Relaxed point defects in In2O3 (Ia-3)

Each is one defect in a periodic cell, named by the atoms that it adds and removes. Nearby atoms may have rearranged, and its site needn't be the most stable one. Unless it was free, the lattice is the bulk crystal's, which may come from another functional.

Cd in place of one In atom (CdIn31O48, charge -1), relaxed in r2SCAN:
80
Lattice="0 0 -10.1578 0 10.1578 0 10.1578 0 0" pbc="T T T"
In 7.61 2.19 -10.156
In 5.072 5.084 -10.153
In 5.073 10.144 -10.15
In 2.539 7.965 -10.149
O 3.728 1.393 -9.264
O 6.502 3.736 -9.194
O 1.426 6.394 -9.2
O 8.699 8.814 -9.195
O 4.16 8.653 -8.887
O 9.187 1.427 -8.82
O 0.967 3.642 -8.82
O 6.061 6.488 -8.81
O 1.283 9.138 -8.789
O 6.434 0.964 -8.735
O 3.734 4.127 -8.734
O 8.82 6.042 -8.739
In 5.069 2.528 -7.962
In 10.156 7.619 -7.973
Cd 2.874 0.001 -7.621
In 2.191 5.078 -7.62
In 7.276 5.079 -7.621
In 7.961 10.156 -7.62
In 10.156 2.536 -7.269
In 5.069 7.631 -7.28
O 1.283 1.017 -6.451
O 8.82 4.115 -6.504
O 3.735 6.031 -6.506
O 6.433 9.192 -6.505
O 4.161 1.508 -6.354
O 6.061 3.67 -6.432
O 0.967 6.512 -6.423
O 9.187 8.728 -6.422
O 8.7 1.341 -6.048
O 1.426 3.76 -6.042
O 6.501 6.422 -6.047
O 3.727 8.764 -5.978
In 5.072 0.014 -5.092
In 10.152 0.006 -5.082
In 2.539 2.191 -5.09
In 7.608 2.885 -5.084
In 0.001 5.085 -5.083
In 5.072 5.071 -5.088
In 2.549 7.279 -5.08
In 7.609 7.969 -5.084
O 6.505 1.346 -4.103
O 3.647 3.739 -4.105
O 8.728 6.422 -4.114
O 1.416 8.816 -4.116
O 0.962 1.428 -3.72
O 9.184 3.658 -3.738
O 6.417 4.111 -3.656
O 1.34 6.05 -3.655
O 4.117 6.489 -3.734
O 6.051 8.736 -3.736
O 8.812 9.191 -3.657
O 3.732 0.972 -3.639
In 5.072 2.534 -2.882
In 10.155 7.62 -2.893
In 2.19 0 -2.541
In 7.267 0 -2.543
In 2.883 5.078 -2.542
In 7.957 5.078 -2.542
In 10.153 2.534 -2.193
In 5.07 7.624 -2.201
O 8.811 0.963 -1.424
O 4.117 3.668 -1.351
O 1.339 4.104 -1.429
O 6.416 6.046 -1.429
O 0.963 8.727 -1.363
O 3.732 9.186 -1.444
O 6.053 1.421 -1.346
O 9.185 6.499 -1.347
O 1.415 1.339 -0.965
O 8.729 3.734 -0.971
O 3.647 6.418 -0.978
O 6.506 8.811 -0.981
In 2.551 2.877 -0.005
In 0.001 5.071 -0.002
In 7.608 7.269 -0.001
In 10.152 10.147 -0.002

Cd in place of one In atom (CdIn31O48, charge +1, atomic moments summing to 1.8 μB), relaxed in r2SCAN:
80
Lattice="0 0 -10.1578 0 10.1578 0 10.1578 0 0" pbc="T T T"
O 3.684 1.367 -9.223
O 6.506 3.751 -9.191
O 1.415 6.425 -9.19
O 8.746 8.817 -9.194
O 9.191 1.425 -8.82
O 0.964 3.663 -8.82
O 6.033 6.521 -8.824
O 4.121 8.717 -8.83
O 1.329 9.174 -8.76
O 6.425 0.971 -8.739
O 3.735 4.107 -8.737
O 8.801 6.048 -8.736
In 5.094 2.549 -7.985
In 10.143 7.602 -7.955
Cd 2.876 0.002 -7.623
In 7.967 0 -7.62
In 2.189 5.078 -7.62
In 7.271 5.078 -7.621
In 10.143 2.555 -7.285
In 5.093 7.608 -7.258
O 1.329 0.983 -6.48
O 8.799 4.109 -6.505
O 3.735 6.05 -6.505
O 6.424 9.184 -6.502
O 4.12 1.436 -6.416
O 6.028 3.634 -6.415
O 0.965 6.494 -6.422
O 9.189 8.731 -6.421
O 1.416 3.731 -6.052
O 8.744 1.339 -6.047
O 6.506 6.403 -6.05
O 3.683 8.792 -6.021
In 2.523 2.207 -5.057
In 7.622 2.879 -5.074
In 5.076 5.077 -5.071
In 10.148 5.075 -5.079
In 2.523 7.259 -5.071
In 7.623 7.951 -5.079
In 5.099 10.146 -5.061
In 10.145 10.144 -5.065
O 6.506 1.339 -4.111
O 3.651 3.737 -4.111
O 8.73 6.416 -4.112
O 1.427 8.812 -4.108
O 3.741 0.969 -3.666
O 0.965 1.417 -3.739
O 9.187 3.652 -3.741
O 6.418 4.108 -3.658
O 1.334 6.041 -3.655
O 4.105 6.503 -3.739
O 6.056 8.722 -3.734
O 8.816 9.18 -3.65
In 5.081 2.545 -2.884
In 10.154 7.609 -2.882
In 2.202 0 -2.542
In 2.875 5.078 -2.542
In 7.958 5.078 -2.542
In 7.28 10.157 -2.541
In 10.153 2.546 -2.202
In 5.082 7.612 -2.199
O 8.815 0.976 -1.434
O 1.332 4.116 -1.43
O 6.42 6.049 -1.426
O 3.742 9.188 -1.421
O 6.055 1.433 -1.348
O 4.105 3.655 -1.344
O 9.187 6.505 -1.343
O 0.966 8.739 -1.345
O 1.428 1.345 -0.977
O 8.729 3.741 -0.973
O 3.652 6.419 -0.973
O 6.507 8.818 -0.969
In 5.099 0.007 -0.02
In 10.146 0.013 -0.02
In 7.625 2.205 -0.004
In 2.523 2.899 -0.013
In 5.077 5.079 -0.012
In 10.147 5.081 -0.006
In 7.623 7.277 -0.009
In 2.526 7.949 -0.026

Cd in place of one In atom (CdIn31O48, atomic moments summing to 0.9 μB), relaxed in r2SCAN:
80
Lattice="0 0 -10.1578 0 10.1578 0 10.1578 0 0" pbc="T T T"
O 3.712 1.391 -9.263
O 6.503 3.746 -9.194
O 1.414 6.422 -9.191
O 8.74 8.814 -9.195
O 9.193 1.426 -8.822
O 0.969 3.656 -8.824
O 6.037 6.518 -8.813
O 4.108 8.707 -8.836
O 1.306 9.168 -8.766
O 6.436 0.968 -8.738
O 3.734 4.131 -8.74
O 8.805 6.042 -8.737
In 5.067 2.533 -7.983
In 10.144 7.599 -7.955
In 7.967 -0.001 -7.621
In 2.195 5.078 -7.621
In 7.262 5.078 -7.62
Cd 2.843 10.153 -7.621
In 10.145 2.556 -7.287
In 5.069 7.621 -7.253
O 1.311 0.984 -6.478
O 8.807 4.114 -6.505
O 3.735 6.025 -6.5
O 6.436 9.189 -6.503
O 4.113 1.454 -6.401
O 6.041 3.639 -6.428
O 0.97 6.499 -6.418
O 9.192 8.73 -6.419
O 1.416 3.731 -6.051
O 8.743 1.342 -6.048
O 6.505 6.411 -6.046
O 3.713 8.764 -5.98
In 2.541 2.201 -5.073
In 7.615 2.88 -5.084
In 5.078 5.07 -5.084
In 10.156 5.079 -5.08
In 2.55 7.269 -5.07
In 7.614 7.958 -5.078
In 5.074 10.148 -5.083
In 10.144 10.145 -5.062
O 6.503 1.337 -4.12
O 3.653 3.736 -4.113
O 8.732 6.418 -4.111
O 1.419 8.813 -4.102
O 3.738 0.972 -3.651
O 0.967 1.424 -3.745
O 9.187 3.653 -3.742
O 6.423 4.108 -3.66
O 1.342 6.044 -3.655
O 4.12 6.486 -3.727
O 6.056 8.729 -3.729
O 8.813 9.182 -3.646
In 5.082 2.54 -2.886
In -0.001 7.61 -2.884
In 2.201 -0.001 -2.542
In 7.268 0 -2.542
In 2.886 5.078 -2.542
In 7.958 5.078 -2.542
In -0.001 2.545 -2.202
In 5.08 7.618 -2.197
O 8.812 0.975 -1.436
O 6.058 1.428 -1.354
O 4.119 3.671 -1.356
O 1.341 4.111 -1.429
O 6.422 6.05 -1.424
O 3.737 9.185 -1.43
O 9.187 6.504 -1.342
O 0.965 8.733 -1.342
O 1.419 1.342 -0.983
O 8.732 3.738 -0.973
O 3.652 6.422 -0.97
O 6.501 8.821 -0.961
In 5.073 0.014 -0.003
In 10.143 0.01 -0.022
In 7.614 2.2 -0.004
In 2.55 2.887 -0.014
In 5.076 5.086 0
In 10.155 5.076 -0.005
In 7.613 7.276 -0.001
In 2.535 7.954 -0.013
